Relaxed structures: amorphous SiO2/HfO2 with an oxide layer of 75% Ga and 25% Ce

Each slab has the added oxide between SiO2 below and HfO2 above. Learned potentials melted, quenched and relaxed it. DFT then relaxed only its middle, for up to 12 steps.

A slab (Ce2Ga6Hf24O109Si24), relaxed in r2SCAN:
165
Lattice="10.5 0 0 0 10.5 0 0 0 29" pbc="T T F"
O 4.412 6.795 5.324
O 7.144 5.593 5.426
O 6.762 8.245 5.464
O 9.366 8.758 5.473
O 7.743 0.365 5.658
O 1.712 7.989 5.654
Si 6.051 6.814 5.839
O 9.973 4.476 5.907
O 1.966 5.513 5.86
Si 2.872 6.86 6.045
Si 7.913 9.271 6.053
O 7.751 3.126 6.203
Si 8.308 4.665 6.229
O 5.55 1.588 6.334
Si 0.274 8.526 6.292
Si 7.18 1.645 6.533
Si 0.908 4.649 6.766
O 0.64 10.018 6.784
O 3.124 0.401 6.885
O 1.903 3.441 7.289
Si 4.538 0.977 7.452
O 5.881 6.712 7.451
O 10.245 7.582 7.492
O 8.402 5.485 7.626
O 3.268 7.054 7.623
O 7.734 9.245 7.702
Si 1.796 0.036 7.755
O 4.245 4.676 7.827
O 7.498 1.3 8.111
O 0.429 5.288 8.199
Si 4.544 6.226 8.209
Si 3.195 3.532 8.301
Si 9.655 6.299 8.277
O 5.365 10.351 8.302
O 4.045 2.17 8.41
O 1.057 1.199 8.649
Si 6.973 10.341 8.66
O 2.264 9.379 8.8
O 2.694 3.929 9.786
O 4.649 6.588 9.783
O 9.41 6.468 9.859
Si 0.687 1.059 10.236
O 7.217 10.347 10.235
O 9.646 0.626 10.402
Si 2.495 9.189 10.372
O 2.341 7.615 10.834
O 4.106 9.154 10.764
O 0.908 2.44 11.005
Si 4.009 7.488 10.979
O 1.462 10.297 10.974
Si 8.196 0.872 11.053
O 7.791 2.427 11.084
Si 1.82 3.798 11.147
O 0.84 5.088 11.261
Si 9.919 5.887 11.32
O 6.277 4.429 11.888
O 8.877 4.76 11.88
Si 7.681 3.701 12.118
O 9.893 7.242 12.232
O 2.805 3.57 12.412
O 4.635 7.033 12.367
O 8.175 0.243 12.536
Ga 5.571 5.634 12.994
Ce 9.874 9.172 13.238
O 2.535 0.501 13.282
Ga 3.223 2.134 13.486
O 7.734 3.012 13.614
O 5.042 1.658 13.709
O 1.563 8.416 13.938
Ce 6.45 0.281 14.031
O 1.5 5.66 14.314
O 6.882 6.133 14.328
O 4.595 4.839 14.384
O 7.816 8.955 14.397
O 10.384 0.187 14.508
Ga 2.66 9.794 14.579
Si 1.111 7.111 14.87
O 2.252 2.822 15.042
Ga 2.817 4.619 14.965
O 9.985 7.384 15.01
Ga 8.119 7.293 15.135
O 4.535 9.559 15.072
Si 8.158 2.822 15.176
O 9.75 2.958 15.328
O 7.611 1.296 15.606
Hf 0.599 1.573 15.75
Hf 5.78 5.461 15.966
O 2.126 0.131 16.147
O 7.424 3.914 16.135
O 1.978 7.351 16.193
O 4.9 7.222 16.267
Si 4.894 8.795 16.449
O 3.592 4.776 16.733
O 7.423 6.962 16.802
O 9.732 1.012 17.338
O 6.112 9.509 17.325
O 1.378 2.067 17.737
O 3.763 9.011 17.652
Hf 7.941 0.251 17.869
O 3.887 1.914 17.931
O 6.03 4.89 17.86
O 1.33 5.379 18
Hf 2.583 0.244 18.135
O 6.917 2.008 18.122
Hf 2.639 3.649 18.113
Ga 7.649 3.844 18.142
Hf 2.335 7.254 18.105
O 8.623 8.754 18.063
O 1.245 8.973 18.133
O 8.629 5.53 18.277
Si 8.079 7.137 18.386
O 9.29 3.436 19.088
Hf 10.457 1.849 19.286
O 4.081 7.11 19.282
Hf 5.241 9.027 19.334
Hf 5.328 1.946 19.369
Hf 10.374 5.313 19.393
Hf 10.271 8.981 19.446
Hf 5.196 5.435 19.502
O 6.721 7.231 19.481
O 4.07 0.096 19.624
O 9.186 0.253 19.61
O 3.994 3.847 19.56
O 6.587 0.061 19.74
O 9.321 7.183 19.654
O 1.345 0.301 19.812
O 1.273 3.6 19.839
O 6.575 3.719 19.935
O 1.297 7.118 19.877
O 0.206 1.917 21.478
O 5.452 1.918 21.502
O 0.205 5.416 21.478
O 5.451 5.418 21.501
O 0.204 8.916 21.478
O 5.451 8.917 21.502
O 2.734 1.91 21.687
O 7.979 1.92 21.686
O 2.733 5.412 21.684
O 7.978 5.417 21.686
O 2.734 8.913 21.687
O 7.976 8.918 21.688
Hf 1.62 0.162 21.966
Hf 6.864 0.168 21.983
Hf 1.619 3.661 21.963
Hf 6.864 3.667 21.984
Hf 1.619 7.163 21.963
Hf 6.864 7.166 21.983
Hf 4.199 1.911 23.085
Hf 9.456 1.917 23.066
Hf 4.198 5.412 23.083
Hf 9.456 5.415 23.065
Hf 4.199 8.911 23.085
Hf 9.455 8.916 23.066
O 0.247 0.166 23.433
O 0.25 3.663 23.434
O 0.248 7.167 23.432
O 3.051 0.161 23.506
O 5.494 0.165 23.457
O 8.308 0.169 23.5
O 3.051 3.662 23.501
O 5.495 3.665 23.459
O 8.31 3.668 23.502
O 3.051 7.161 23.501
O 5.495 7.163 23.458
O 8.309 7.166 23.5

A slab (Ce2Ga6Hf24O109Si24), relaxed in r2SCAN:
165
Lattice="10.5 0 0 0 10.5 0 0 0 29" pbc="T T F"
O 4.008 6.889 5.497
O 0.987 2.714 5.635
O 1.86 5.415 5.623
O 1.375 8.033 5.681
O 0.278 0.039 5.828
O 5.607 4.732 5.867
O 6.736 7.254 5.882
O 9.162 8.438 6.035
Si 2.464 6.873 6.094
O 5.872 1.86 6.218
Si 5.41 6.345 6.191
Si 0.933 4.253 6.257
Si 0.179 8.973 6.334
O 9.908 4.815 6.362
Si 1.073 1.298 6.487
O 6.916 9.828 6.481
O 2.594 0.757 6.708
Si 6.163 3.413 6.685
O 7.766 3.491 6.703
Si 7.649 8.38 6.673
Si 6.219 0.589 7.215
Si 8.824 4.387 7.503
O 2.664 7.051 7.714
O 1.383 4.031 7.786
O 5.21 6.527 7.79
O 4.829 0.07 7.911
O 0.377 8.959 7.933
O 0.527 1.597 8.017
Si 3.307 0.58 8.163
O 5.564 3.476 8.185
O 8.032 5.595 8.183
O 7.292 1.156 8.327
O 7.77 8.082 8.283
Si 3.836 6.4 8.641
O 9.531 3.603 8.743
O 3.392 2.081 8.785
Si 0.557 3.048 8.765
O 3.46 4.846 8.764
Si 4.21 3.451 9.049
O 2.446 10.055 9.125
Si 8.067 6.834 9.233
Si 1.086 9.228 9.369
O 9.508 6.637 9.901
Si 7.362 1.029 9.954
O 3.901 7.182 10.003
O 1.238 7.778 10.102
O 1.305 3.026 10.184
O 6.055 1.753 10.548
O 8.642 1.88 10.515
O 7.101 7.216 10.486
O 7.565 9.971 10.453
O 0.25 10.122 10.471
O 4.034 3.373 10.744
Si 0.091 7.068 11
Si 6.895 8.692 11.224
O 5.319 9.025 11.195
Si 2.517 2.743 11.26
Si 4.143 7.936 11.406
O 2.564 1.211 11.638
O 0.518 5.733 11.799
Ga 5.667 2.767 11.993
O 9.983 8.213 12.024
O 2.896 8.709 12.003
Si 10.329 9.84 12.017
Si 8.946 2.058 12.094
O 10.047 3.209 12.417
O 4.653 6.754 12.368
O 9.338 0.53 12.543
O 2.117 3.732 12.48
Si 0.654 4.383 12.71
O 7.433 8.534 12.734
O 7.572 2.539 12.849
Ga 2.736 10.332 12.796
O 5.864 4.494 12.879
O 4.713 1.897 13.221
O 0.904 9.908 13.255
Si 5.098 5.802 13.56
O 8.417 5.407 13.753
Ga 7.727 7.16 13.84
Ga 7.319 3.915 14.106
O 0.609 4.849 14.265
O 3.795 5.423 14.427
O 3.355 10.348 14.486
O 6.139 6.554 14.568
O 9.184 7.438 15.058
Ce 4.601 1.37 15.159
Ce 0.426 8.875 15.317
O 6.059 3.288 15.375
Hf 9.681 5.443 15.431
O 8.575 3.754 15.683
O 6.177 0.107 15.759
Hf 2.925 5.533 16.129
O 1.339 6.863 16.119
O 2.258 3.754 16.38
O 1.239 10.296 16.365
Hf 7.121 3.28 17.07
O 8.042 1.486 17.352
O 4.577 5.692 17.391
O 10.134 5.13 17.496
O 5.409 1.873 17.617
O 7.373 5.353 17.557
O 10.191 8.525 17.56
O 7.546 8.611 17.569
O 5.056 8.777 17.665
Hf 6.567 10.447 17.652
O 0.335 1.777 17.951
Hf 1.104 3.62 18.037
Hf 6.301 7.045 17.968
Ga 0.948 7.135 18.09
Ga 1.188 10.399 18.205
O 2.104 5.639 18.377
O 2.11 8.503 18.571
O 2.902 0.393 18.743
Hf 9.137 1.656 19.109
O 2.773 3.303 19.112
O 7.987 3.384 19.062
Hf 8.946 8.683 19.148
Hf 4.216 1.863 19.219
Hf 3.878 5.138 19.242
Hf 8.871 5.228 19.175
Hf 3.881 9.018 19.198
O 7.964 10.47 19.321
O 7.714 6.977 19.48
O 10.326 6.935 19.628
O 4.923 7.014 19.624
O 10.478 10.371 19.635
O 5.256 0.067 19.658
O 5.205 3.658 19.69
O 10.4 3.678 19.715
O 3.982 1.779 21.328
O 9.233 1.782 21.317
O 3.982 5.278 21.328
O 9.236 5.284 21.314
O 3.978 8.786 21.329
O 9.232 8.793 21.314
O 1.264 1.783 21.52
O 6.51 1.78 21.522
O 1.265 5.28 21.516
O 6.51 5.283 21.514
O 1.262 8.785 21.521
O 6.508 8.783 21.515
Hf 0.148 0.035 21.802
Hf 5.394 0.032 21.811
Hf 0.15 3.531 21.799
Hf 5.397 3.531 21.808
Hf 0.152 7.032 21.797
Hf 5.396 7.032 21.809
Hf 2.734 1.78 22.914
Hf 7.988 1.781 22.905
Hf 2.733 5.278 22.912
Hf 7.987 5.283 22.899
Hf 2.732 8.782 22.915
Hf 7.985 8.783 22.9
O 1.586 0.033 23.335
O 4.03 0.031 23.29
O 6.84 0.03 23.333
O 9.281 0.035 23.277
O 1.586 3.532 23.335
O 4.03 3.527 23.284
O 6.841 3.535 23.33
O 9.281 3.534 23.27
O 1.589 7.029 23.33
O 4.031 7.03 23.285
O 6.842 7.034 23.328
O 9.283 7.035 23.267

A slab (Ce2Ga6Hf24O109Si24), relaxed in r2SCAN:
165
Lattice="10.5 0 0 0 10.5 0 0 0 29" pbc="T T F"
O 7.545 0.778 5.318
O 10.329 0.141 5.434
O 1.851 8.677 5.546
O 4.796 1.503 5.662
O 2.276 0.732 5.812
O 6.737 3.185 5.83
O 2.401 5.958 5.764
Si 8.825 0.057 6.047
O 4.416 7.71 6.047
O 8.548 8.969 6.042
Si 6.364 1.635 6.075
Si 1.202 10.078 6.139
O 6.147 5.694 6.242
Si 2.773 7.508 6.199
O 2.776 3.269 6.322
Si 3.366 1.736 6.429
Si 2.027 4.667 6.732
O 0.393 4.509 6.778
Si 6.69 4.343 6.943
O 9.346 6.672 6.983
Si 5.548 6.995 7.004
Si 8.456 7.984 7.307
O 8.212 4.478 7.485
O 6.854 7.806 7.516
O 8.913 0.657 7.579
Si 9.656 5.201 7.594
O 6.475 1.238 7.658
O 0.888 9.844 7.73
O 2.497 7.604 7.799
O 3.584 1.217 7.945
O 5.593 3.934 8.085
O 2.55 5.073 8.22
O 4.798 6.534 8.364
Si 7.773 1.135 8.641
O 9.142 8.653 8.612
Si 3.217 6.475 8.71
Si 0.05 9.358 9.032
O 10.115 5.268 9.141
O 8.169 2.455 9.443
Si 3.73 1.125 9.556
Si 5.282 3.834 9.689
O 7.484 0.021 9.8
O 10.232 0.287 9.849
O 4.703 2.364 9.966
O 1.176 8.959 10.157
O 4.563 10.382 10.171
O 2.28 1.036 10.297
O 2.847 6.696 10.26
O 6.691 4.277 10.416
O 4.25 4.703 10.582
Si 10.488 5.011 10.678
Si 1.072 0.03 10.786
Si 7.975 3.324 10.776
O 1.508 4.52 10.911
O 9.394 3.933 11.193
Si 2.881 5.363 11.204
O 8.802 8.546 11.227
Si 7.698 9.715 11.192
O 10.275 6.395 11.463
O 6.251 9.073 11.586
Si 5 10.104 11.715
O 7.675 6.288 12.083
Si 9.004 7.187 12.089
O 7.388 2.703 12.151
O 0.704 0.06 12.325
O 8.127 0.204 12.438
O 3.693 9.577 12.473
O 5.607 0.873 12.583
O 3.127 5.549 12.761
Si 7.114 1.345 13.031
Ce 6.265 5.113 13.149
O 9.455 7.548 13.61
O 5.276 6.657 13.859
O 2.086 8.096 13.916
Si 3.142 9.387 13.993
Ga 2.236 6.258 14.207
Ce 0.203 9.654 14.21
O 8.203 4.832 14.403
O 0.748 5.19 14.441
O 7.417 1.722 14.544
O 2.154 0.01 14.569
Ga 9.556 6.035 14.767
O 4.42 9.211 14.958
O 5.856 3.945 15.069
O 2.738 3.278 15.435
Ga 7.812 3.337 15.439
Hf 4.927 7.469 15.646
O 9.95 0.162 15.751
Ga 1.078 3.891 15.795
O 3.144 6.397 15.839
O 9.886 3.068 15.884
Ga 4.346 3.705 16.08
O 10.023 6.852 16.243
O 6.76 7.16 16.218
Hf 9.677 1.512 17.174
O 7.731 2.581 17.178
O 4.647 2.314 17.376
O 1.302 4.733 17.524
O 1.792 9.896 17.494
O 4.497 4.889 17.559
O 8.072 0.124 17.709
O 1.133 2 17.652
O 8.204 5.125 17.681
O 4.657 7.438 17.733
O 4.745 10.331 17.7
Hf 2.922 0.994 17.897
Ga 9.908 6.255 17.948
Hf 6.326 1.153 17.978
Hf 2.82 6.335 18.031
Hf 6.789 6.581 18.094
O 0.964 7.208 18.408
O 8.623 7.531 18.518
O 9.697 2.547 19.086
Hf 1.067 3.544 19.159
Hf 4.609 3.726 19.212
Hf 8.111 3.8 19.153
Hf 1.315 9.023 19.169
Hf 4.668 8.966 19.21
Hf 8.158 9.294 19.233
O 2.928 2.56 19.321
O 6.369 2.611 19.372
O 6.439 8.042 19.444
O 3.015 7.849 19.485
O 2.934 5.097 19.649
O 9.97 5.07 19.592
O 6.367 5.152 19.622
O 10.021 10.043 19.595
O 2.956 10.429 19.674
O 6.406 10.496 19.682
O 1.183 3.97 21.322
O 4.684 3.97 21.32
O 8.186 3.972 21.318
O 1.176 9.222 21.315
O 4.685 9.22 21.315
O 8.195 9.222 21.315
O 1.183 1.249 21.509
O 4.684 1.246 21.511
O 8.186 1.249 21.506
O 1.181 6.496 21.511
O 4.682 6.495 21.512
O 8.183 6.498 21.507
Hf 2.931 0.135 21.798
Hf 6.436 0.133 21.797
Hf 9.934 0.13 21.8
Hf 2.93 5.381 21.805
Hf 6.434 5.382 21.802
Hf 9.931 5.379 21.802
Hf 1.183 2.715 22.904
Hf 4.684 2.717 22.901
Hf 8.186 2.715 22.9
Hf 1.18 7.969 22.899
Hf 4.683 7.968 22.898
Hf 8.185 7.968 22.898
O 2.933 1.569 23.326
O 6.435 1.568 23.325
O 9.933 1.565 23.327
O 2.933 4.01 23.277
O 6.435 4.01 23.273
O 9.929 4.008 23.276
O 2.932 6.821 23.327
O 6.434 6.82 23.325
O 9.93 6.816 23.327
O 2.929 9.261 23.266
O 6.436 9.26 23.267
O 9.934 9.259 23.278

A slab (Ce2Ga6Hf24O109Si24), relaxed in r2SCAN:
165
Lattice="10.5 0 0 0 10.5 0 0 0 29" pbc="T T F"
O 3.939 5.173 5.415
O 6.318 6.711 5.393
O 1.421 1.264 5.646
O 8.316 8.392 5.571
O 9.181 1.003 5.713
O 1.202 4.577 5.711
O 3.978 0.631 5.847
O 0.269 9.429 5.847
O 8.992 4.563 5.909
O 10.44 6.802 5.919
O 5.67 9.144 5.879
O 6.534 1.057 6.072
Si 5.37 5.598 6.084
Si 0.126 0.5 6.23
O 6.305 4.277 6.241
Si 6.825 8.054 6.154
Si 2.709 4.539 6.303
Si 9.786 8.22 6.277
Si 10.389 5.257 6.392
Si 5.329 0.082 6.522
Si 2.78 1.459 6.516
O 3.137 3.019 6.601
Si 7.97 1.132 6.794
Si 7.769 4.099 6.899
O 8.038 2.604 7.429
O 4.993 6.322 7.485
O 2.613 5.385 7.688
O 0.086 0.824 7.842
O 7.034 8.044 7.783
O 9.595 8.329 7.893
O 8.042 10.459 7.906
O 2.591 0.856 8.017
O 10.423 5.112 8.026
O 5.168 0.045 8.145
O 7.86 4.992 8.249
Si 3.793 6.082 8.528
Si 8.206 8.943 8.472
Si 1.27 0.757 8.944
Si 9.235 4.966 9.118
O 4.524 2.31 9.182
Si 4.887 0.767 9.544
O 4.425 4.953 9.518
O 3.487 7.299 9.514
O 1.342 9.909 9.805
O 1.156 2.063 9.88
O 9.453 3.57 9.924
O 8.213 8.666 10.065
Si 4.643 3.554 10.191
O 9.224 6.201 10.15
O 6.235 0.823 10.484
O 3.737 0.178 10.557
Si 0.25 3.089 10.741
O 6.073 3.42 10.935
O 1.119 4.392 11.146
Si 8.831 7.494 11.103
Si 2.379 9.899 11.054
Si 3.692 7.29 11.156
O 3.479 3.355 11.33
Si 6.419 1.967 11.615
O 2.698 8.458 11.621
O 5.157 7.51 11.687
O 3.07 5.971 11.832
O 10.175 8.096 11.787
Si 2.487 4.52 11.972
O 10.418 2.377 12.135
O 7.808 6.964 12.235
O 1.676 0.114 12.321
O 7.852 2.267 12.301
O 9.217 0.096 12.835
O 5.455 1.794 12.897
Ga 0.103 9.435 12.905
Si 9.233 1.661 12.962
Ga 6.193 6.92 13.056
Ce 3.159 1.731 13.379
O 2.524 4.035 13.51
O 5.493 5.173 13.685
Ce 6.749 3.5 14.349
O 9.181 2.277 14.465
O 0.586 9.313 14.649
O 3.756 0.232 14.723
O 1.515 1.598 14.739
Ga 3.879 4.756 14.703
O 6.151 7.681 14.696
O 4.493 2.958 15.055
O 9.972 6.584 15.289
O 3.067 6.08 15.492
Ga 0.005 1.976 15.735
O 7.646 4.733 15.813
Hf 2.043 10.297 15.885
Ga 0.394 7.936 15.954
O 6.189 10.005 16.039
O 6.873 2.319 16.079
Si 6.254 8.386 16.116
Hf 5.111 1.138 16.184
Ga 8.586 6.243 16.337
O 2.149 8.367 16.422
O 7.705 7.881 16.811
O 0.433 0.584 16.927
O 3.27 0.832 17.127
O 10.126 3.047 17.133
O 5.069 7.993 17.205
Hf 3.236 6.638 17.387
Hf 8.166 3.365 17.495
O 4.644 5.149 17.516
O 10.256 8.318 17.717
O 8.96 5.29 17.92
O 5.35 1.523 18.121
O 1.607 5.796 18.228
O 8.382 1.452 18.344
O 2.917 8.217 18.832
Hf 0.038 1.425 18.893
O 1.678 2.602 18.9
Hf 8.399 8.272 18.863
Hf 3.274 1.465 19.074
O 6.938 3.475 19.061
O 6.927 9.703 19.096
Hf 0.084 5.025 19.151
O 6.877 7.066 19.247
O 1.661 0.072 19.303
Hf 5.437 4.839 19.251
Hf 5.165 8.404 19.257
Hf 1.055 8.68 19.304
Hf 6.733 1.206 19.432
O 9.716 3.239 19.733
O 9.666 9.956 19.722
O 4.288 3.226 19.791
O 4.41 6.563 19.787
O 9.844 6.872 19.792
O 4.435 10.29 19.816
O 0.448 1.442 21.383
O 5.698 1.442 21.385
O 5.699 4.947 21.385
O 0.448 4.951 21.381
O 0.45 8.449 21.382
O 5.699 8.448 21.385
O 3.171 1.452 21.579
O 8.42 1.453 21.578
O 3.171 4.951 21.579
O 8.42 4.952 21.577
O 8.422 8.45 21.578
O 3.171 8.451 21.578
Hf 4.285 3.202 21.871
Hf 9.534 3.203 21.868
Hf 4.286 6.702 21.868
Hf 9.537 6.701 21.866
Hf 4.287 10.201 21.868
Hf 9.537 10.201 21.866
Hf 1.7 1.448 22.967
Hf 6.951 1.449 22.969
Hf 1.7 4.95 22.967
Hf 6.951 4.95 22.969
Hf 1.7 8.45 22.967
Hf 6.952 8.45 22.968
O 0.408 3.203 23.337
O 5.658 3.2 23.343
O 0.407 6.703 23.339
O 5.658 6.704 23.341
O 0.407 10.201 23.339
O 5.658 10.202 23.341
O 2.848 3.2 23.395
O 8.099 3.202 23.395
O 2.848 6.7 23.393
O 8.1 6.699 23.393
O 2.848 10.2 23.392
O 8.099 10.2 23.391

A slab (Ce2Ga6Hf24O109Si24), relaxed in r2SCAN:
165
Lattice="10.5 0 0 0 10.5 0 0 0 29" pbc="T T F"
O 1.486 5.811 5.177
O 2.027 2.975 5.433
O 1.448 0.438 5.471
O 0.643 8.482 5.533
O 3.98 1.221 5.848
O 9.312 0.175 5.851
O 10.128 4.132 5.93
Si 1.259 4.335 5.89
O 6.756 0.891 6.014
Si 1.515 7.2 6.086
O 5.111 9.277 6.094
Si 0.287 9.986 6.093
Si 2.407 1.551 6.167
O 3.102 7.544 6.3
Si 5.26 0.381 6.419
Si 8.188 0.898 6.826
Si 4.492 8.036 6.978
O 7.865 5.227 7.106
O 8.543 2.497 7.152
Si 9.067 4.085 7.185
O 5.612 6.841 7.173
O 1.867 4.511 7.393
O 0.76 6.857 7.492
O 0.387 9.993 7.716
O 2.063 1.444 7.797
O 5.217 0.581 8.019
Si 6.961 6.324 7.972
O 8.077 10.421 8.171
Si 0.943 5.465 8.313
O 10.018 4.666 8.436
O 7.754 7.709 8.405
O 4.125 8.691 8.434
Si 0.948 0.635 8.717
O 10.236 1.669 9.038
Si 7.766 9.172 9.144
Si 4.861 9.972 9.128
O 6.426 5.586 9.304
O 6.277 9.412 9.735
O 1.357 5.942 9.791
Si 10.147 2.928 10.006
O 1.523 0.039 10.084
O 4.362 4.043 10.232
O 8.971 9.234 10.205
O 4.074 0.121 10.328
O 1.033 3.408 10.502
Si 5.46 5.194 10.56
O 8.77 3.099 10.712
Si 2.723 0.237 11.171
Si 0.689 6.31 11.279
O 4.691 6.385 11.329
O 9.754 5.598 11.361
O 0.412 7.905 11.44
O 6.565 4.476 11.58
Ce 2.849 3.744 11.697
Si 9.592 8.855 11.654
Ga 8.413 4.545 11.804
O 2.674 1.659 11.894
O 1.846 5.767 12.305
O 10.128 10.264 12.341
O 2.741 9.631 12.361
O 8.464 8.112 12.489
O 4.375 4.29 13.24
O 6.045 9.866 13.194
Ga 6.1 3.659 13.294
Ce 3.943 6.603 13.437
Ga 7.028 8.378 13.523
O 7.94 4.228 13.585
Si 10.39 0.445 13.781
O 0.316 2.027 13.783
O 6.178 1.966 13.812
O 5.897 6.91 13.83
Si 2.887 9.979 13.956
Si 5.64 0.512 14.262
O 3.97 0.618 14.323
O 1.31 10.271 14.438
O 9.711 5.986 14.493
O 3.434 8.619 14.622
O 9.201 0.188 14.822
Si 8.714 4.811 14.958
Si 0.504 2.79 15.255
O 1.782 3.781 15.288
O 7.516 8.138 15.261
O 2.051 6.954 15.431
O 9.59 3.554 15.505
O 6.246 0.055 15.728
O 4.37 5.805 15.684
Ga 0.173 6.939 15.691
O 7.525 5.291 15.915
O 10.103 8.592 16.116
Hf 6.23 6.769 16.349
O 0.58 1.651 16.444
Si 3.045 8.083 16.354
Hf 8.222 9.693 16.357
Hf 2.659 5.138 16.543
Ga 0.684 10.15 16.467
O 4.686 8.302 16.695
O 2.29 9.433 16.852
O 0.536 5.663 17.034
O 7.186 8.298 17.612
O 2.871 7.012 17.728
Hf 5.517 9.915 17.683
O 9.707 10.436 17.687
O 7.28 0.513 17.957
O 3.37 4.159 18.082
O 4.071 0.594 18.165
O 8.861 3.745 18.217
O 6.043 6.085 18.276
Hf 9.872 2.068 18.375
Hf 10.089 5.213 18.687
O 0.773 3.367 18.91
O 8.954 6.7 19.2
O 0.882 8.411 19.206
O 0.926 0.694 19.264
Ga 10.2 9.726 19.406
Hf 2.822 0.441 19.639
Hf 7.231 7.539 19.613
O 6.033 9.444 19.61
O 6.233 2.605 19.742
Hf 5.728 4.575 19.725
Hf 2.383 7.371 19.666
Hf 2.416 4.011 19.806
O 1.232 5.695 19.914
Hf 7.047 0.814 19.956
O 8.888 1.696 20.074
O 3.849 5.555 20.238
O 3.352 9.112 20.235
O 8.617 9.302 20.201
O 3.33 2.262 20.29
O 6.939 5.739 20.595
O 5.168 0.467 21.87
O 10.415 0.477 21.859
O 5.172 3.97 21.868
O 10.416 3.974 21.862
O 5.172 7.462 21.873
O 10.419 7.471 21.863
O 2.641 0.462 22.055
O 7.887 0.477 22.062
O 2.641 3.962 22.056
O 7.889 3.979 22.067
O 2.645 7.461 22.061
O 7.89 7.474 22.066
Hf 3.757 2.214 22.348
Hf 9.003 2.226 22.347
Hf 9.002 9.226 22.346
Hf 3.759 5.71 22.351
Hf 9.005 5.726 22.351
Hf 3.758 9.213 22.353
Hf 1.168 0.465 23.442
Hf 1.169 3.962 23.446
Hf 1.17 7.463 23.447
Hf 6.419 0.472 23.456
Hf 6.418 3.972 23.458
Hf 6.42 7.469 23.46
O 5.125 2.222 23.825
O 10.375 2.222 23.819
O 5.122 5.714 23.833
O 10.373 5.72 23.824
O 5.121 9.219 23.832
O 10.372 9.226 23.817
O 2.317 2.211 23.869
O 7.568 2.223 23.878
O 2.314 5.71 23.87
O 7.567 5.726 23.884
O 2.313 9.212 23.87
O 7.564 9.223 23.875
